Relaxed structures: Pm-3m CoAl(111) on Pm-3m NiAl(111)

1 cell of CoAl(111) on 1 of NiAl(111), with [01-1] along [10-1]; the film is strained by +1.5% and +1.5% in the plane and −0.2% along its normal. The learned potential PET-MAD placed the film on the substrate, for up to three pairs of terminations. DFT then relaxed up to 6 Å on each side of the interface, with the rest of the substrate held and the rest of the film rigid, and the same atoms of each slab alone.

The interface (15 Al, 8 Co and 7 Ni atoms), relaxed in r2SCAN+rVV10:
30
Lattice="4.0408 0 0 -2.0204 3.4994 0 0 0 38.4" pbc="T T F"
Ni 0.001 2.332 7.564
Al 2.02 1.166 8.076
Ni 0.001 0 8.911
Al -0.001 2.332 9.82
Ni 2.018 1.165 10.612
Al 2.02 3.499 11.406
Ni 0.001 2.333 12.257
Al 2.021 1.165 13.068
Ni -2.018 3.497 13.892
Al 0.002 2.331 14.719
Ni 2.021 1.165 15.531
Al 2.02 3.498 16.364
Ni -0.002 2.332 17.206
Al 2.019 1.165 18.01
Co 2.02 3.497 18.819
Al -0.001 2.331 19.632
Co 2.019 1.164 20.442
Al 2.019 3.497 21.241
Co -0.001 2.33 22.058
Al 2.019 1.164 22.866
Co 2.02 3.497 23.669
Al 0 2.33 24.483
Co 2.021 1.163 25.294
Al 2.02 3.495 26.093
Co 0 2.33 26.9
Al 2.02 1.163 27.713
Co 2.02 3.497 28.473
Al -0.001 2.329 29.409
Co 2.021 1.163 30.064
Al 2.02 3.496 30.88

The strained slab of Pm-3m CoAl(111) alone (8 Al and 8 Co atoms), relaxed in r2SCAN+rVV10:
16
Lattice="4.0408 0 0 -2.0204 3.4994 0 0 0 25.6" pbc="T T F"
Co 2.021 3.496 6.838
Al 0.001 2.329 7.466
Co 2.021 1.163 8.278
Al 2.021 3.496 9.116
Co 0 2.33 9.932
Al 2.02 1.163 10.701
Co 2.02 3.497 11.541
Al 0 2.33 12.339
Co 2.021 1.163 13.151
Al 2.02 3.495 13.949
Co 0 2.33 14.756
Al 2.02 1.163 15.569
Co 2.02 3.497 16.329
Al -0.001 2.329 17.265
Co 2.021 1.163 17.92
Al 2.02 3.496 18.736

The interface (15 Al, 8 Co and 7 Ni atoms), relaxed in r2SCAN+rVV10:
30
Lattice="4.0408 0 0 -2.0204 3.4994 0 0 0 38.4" pbc="T T F"
Al 2.017 1.165 7.518
Ni 2.018 3.498 8.327
Al -0.004 2.331 9.018
Ni 2.016 1.164 9.953
Al 2.019 3.498 10.749
Ni -0.002 2.331 11.562
Al 2.018 1.165 12.399
Ni 2.021 3.498 13.23
Al 0 2.333 14.036
Ni 2.018 1.168 14.858
Al -0.001 0.003 15.693
Ni 0.001 2.336 16.494
Al 2.021 1.17 17.333
Ni 0.001 0.003 18.182
Al 0.001 2.337 18.978
Co 2.021 1.172 19.793
Al 0.002 0.005 20.603
Co 0.003 2.338 21.413
Al 2.024 1.171 22.213
Co 0.003 0.005 23.029
Al 0.004 2.338 23.833
Co 2.024 1.171 24.643
Al 0.004 0.005 25.455
Co 0.004 2.339 26.248
Al 2.024 1.171 27.085
Co 0.003 0.005 27.845
Al 0.003 2.337 28.663
Co 2.024 1.172 29.505
Al 0.003 0.004 30.332
Co 0.003 2.337 30.927

The strained slab of Pm-3m CoAl(111) alone (8 Al and 8 Co atoms), relaxed in r2SCAN+rVV10:
16
Lattice="4.0408 0 0 -2.0204 3.4994 0 0 0 25.6" pbc="T T F"
Al -0.001 2.344 6.814
Co 2.021 1.176 7.68
Al 0.004 0.008 8.309
Co 0.002 2.341 9.254
Al 2.024 1.174 10.021
Co 0.004 0.008 10.842
Al 0.005 2.34 11.64
Co 2.025 1.174 12.453
Al 0.005 0.007 13.264
Co 0.005 2.341 14.057
Al 2.025 1.173 14.894
Co 0.005 0.008 15.655
Al 0.005 2.34 16.473
Co 2.026 1.174 17.314
Al 0.004 0.007 18.142
Co 0.005 2.339 18.737

The interface (15 Al, 8 Co and 7 Ni atoms), relaxed in r2SCAN+rVV10:
30
Lattice="4.0408 0 0 -2.0204 3.4994 0 0 0 38.4" pbc="T T F"
Al 2.017 1.165 7.437
Ni 2.018 3.498 8.246
Al -0.004 2.331 8.938
Ni 2.016 1.164 9.872
Al 2.019 3.498 10.668
Ni -0.002 2.331 11.481
Al 2.018 1.165 12.318
Ni -2.019 3.497 13.149
Al 0.002 2.33 13.956
Ni 2.023 1.165 14.779
Al -2.019 3.498 15.615
Ni 0.003 2.33 16.402
Al 2.027 1.162 17.241
Ni -2.007 3.493 18.033
Co 0.009 2.333 18.955
Al 2.032 1.166 19.781
Co -2.008 3.499 20.573
Al 0.012 2.332 21.356
Co 2.033 1.166 22.197
Al -2.008 3.499 22.98
Co 0.013 2.333 23.797
Al 2.034 1.165 24.608
Co -2.007 3.498 25.419
Al 0.013 2.331 26.217
Co 2.034 1.166 27.024
Al -2.008 3.498 27.838
Co 0.012 2.333 28.597
Al 2.033 1.165 29.534
Co -2.006 3.498 30.189
Al 0.013 2.331 31.004
